Relaxed structures: KPbTa2O6

A uniaxial stress strained KPbTa2O6 along [110]. Positive strain is tensile. The atoms and the rest of the lattice relaxed, so that the only stress is the imposed one.

KPbTa2O6 (Fm-3m), -2% uniaxial strain along [110], relaxed in r2SCAN (VASP):
{"group": "Immm", "cell": {"a": 5.579, "b": 5.754, "c": 8.07}, "sites": [["K", "2a", 0, 0, 0], ["O", "2b", 0, 0.5, 0.5], ["O", "2d", 0, 0.5, 0], ["O", "8k", 0.25, 0.25, 0.25], ["Pb", "2c", 0, 0, 0.5], ["Ta", "4j", 0, 0.5, 0.2502]]}

KPbTa2O6 (Fm-3m), -2% uniaxial strain along [110], relaxed in PBEsol (GPAW):
{"group": "Immm", "cell": {"a": 5.564, "b": 5.745, "c": 8.046}, "sites": [["K", "2a", 0, 0, 0], ["O", "2b", 0, 0.5, 0.5], ["O", "2d", 0, 0.5, 0], ["O", "8k", 0.25, 0.25, 0.25], ["Pb", "2c", 0, 0, 0.5], ["Ta", "4j", 0, 0.5, 0.2501]]}

KPbTa2O6 (Fm-3m), -1% uniaxial strain along [110], relaxed in r2SCAN (VASP):
{"group": "Immm", "cell": {"a": 5.636, "b": 5.723, "c": 8.061}, "sites": [["K", "2a", 0, 0, 0], ["O", "2b", 0, 0.5, 0.5], ["O", "2d", 0, 0.5, 0], ["O", "8k", 0.25, 0.25, 0.25], ["Pb", "2c", 0, 0, 0.5], ["Ta", "4j", 0, 0.5, 0.2501]]}

KPbTa2O6 (Fm-3m), -1% uniaxial strain along [110], relaxed in PBEsol (GPAW):
{"group": "Immm", "cell": {"a": 5.621, "b": 5.711, "c": 8.037}, "sites": [["K", "2a", 0, 0, 0], ["O", "2b", 0, 0.5, 0.5], ["O", "2d", 0, 0.5, 0], ["O", "8k", 0.25, 0.25, 0.25], ["Pb", "2c", 0, 0, 0.5], ["Ta", "4j", 0, 0.5, 0.25]]}

KPbTa2O6 (Fm-3m), +1% uniaxial strain along [110], relaxed in r2SCAN (VASP):
{"group": "Immm", "cell": {"a": 5.663, "b": 5.75, "c": 8.041}, "sites": [["K", "2a", 0, 0, 0], ["O", "2b", 0, 0.5, 0.5], ["O", "2d", 0, 0.5, 0], ["O", "8k", 0.25, 0.25, 0.25], ["Pb", "2c", 0, 0, 0.5], ["Ta", "4j", 0, 0.5, 0.2501]]}

KPbTa2O6 (Fm-3m), +1% uniaxial strain along [110], relaxed in PBEsol (GPAW):
{"group": "Immm", "cell": {"a": 5.645, "b": 5.734, "c": 8.021}, "sites": [["K", "2a", 0, 0, 0], ["O", "2b", 0, 0.5, 0.5], ["O", "2d", 0, 0.5, 0], ["O", "8k", 0.25, 0.25, 0.25], ["Pb", "2c", 0, 0, 0.5], ["Ta", "4j", 0, 0.5, 0.25]]}

KPbTa2O6 (Fm-3m), +2% uniaxial strain along [110], relaxed in r2SCAN (VASP):
{"group": "Immm", "cell": {"a": 5.634, "b": 5.807, "c": 8.031}, "sites": [["K", "2a", 0, 0, 0], ["O", "2b", 0, 0.5, 0.5], ["O", "2d", 0, 0.5, 0], ["O", "8k", 0.25, 0.25, 0.25], ["Pb", "2c", 0, 0, 0.5], ["Ta", "4j", 0, 0.5, 0.2502]]}

KPbTa2O6 (Fm-3m), +2% uniaxial strain along [110], relaxed in PBEsol (GPAW):
{"group": "Immm", "cell": {"a": 5.614, "b": 5.791, "c": 8.013}, "sites": [["K", "2a", 0, 0, 0], ["O", "2b", 0, 0.5, 0.5], ["O", "2d", 0, 0.5, 0], ["O", "8k", 0.25, 0.25, 0.25], ["Pb", "2c", 0, 0, 0.5], ["Ta", "4j", 0, 0.5, 0.2501]]}

KPbTa2O6 (Fm-3m), +2% uniaxial strain along [110], other dimensions held, relaxed in r2SCAN (VASP):
{"group": "Immm", "cell": {"a": 5.693, "b": 5.807, "c": 8.051}, "sites": [["K", "2a", 0, 0, 0], ["O", "2b", 0, 0.5, 0.5], ["O", "2d", 0, 0.5, 0], ["O", "8k", 0.25, 0.25, 0.25], ["Pb", "2c", 0, 0, 0.5], ["Ta", "4j", 0, 0.5, 0.2502]]}

KPbTa2O6 (Fm-3m), +2% uniaxial strain along [110], other dimensions held, relaxed in PBEsol (GPAW):
{"group": "Immm", "cell": {"a": 5.678, "b": 5.791, "c": 8.029}, "sites": [["K", "2a", 0, 0, 0], ["O", "2b", 0, 0.5, 0.5], ["O", "2d", 0, 0.5, 0], ["O", "8k", 0.25, 0.25, 0.25], ["Pb", "2c", 0, 0, 0.5], ["Ta", "4j", 0, 0.5, 0.25]]}
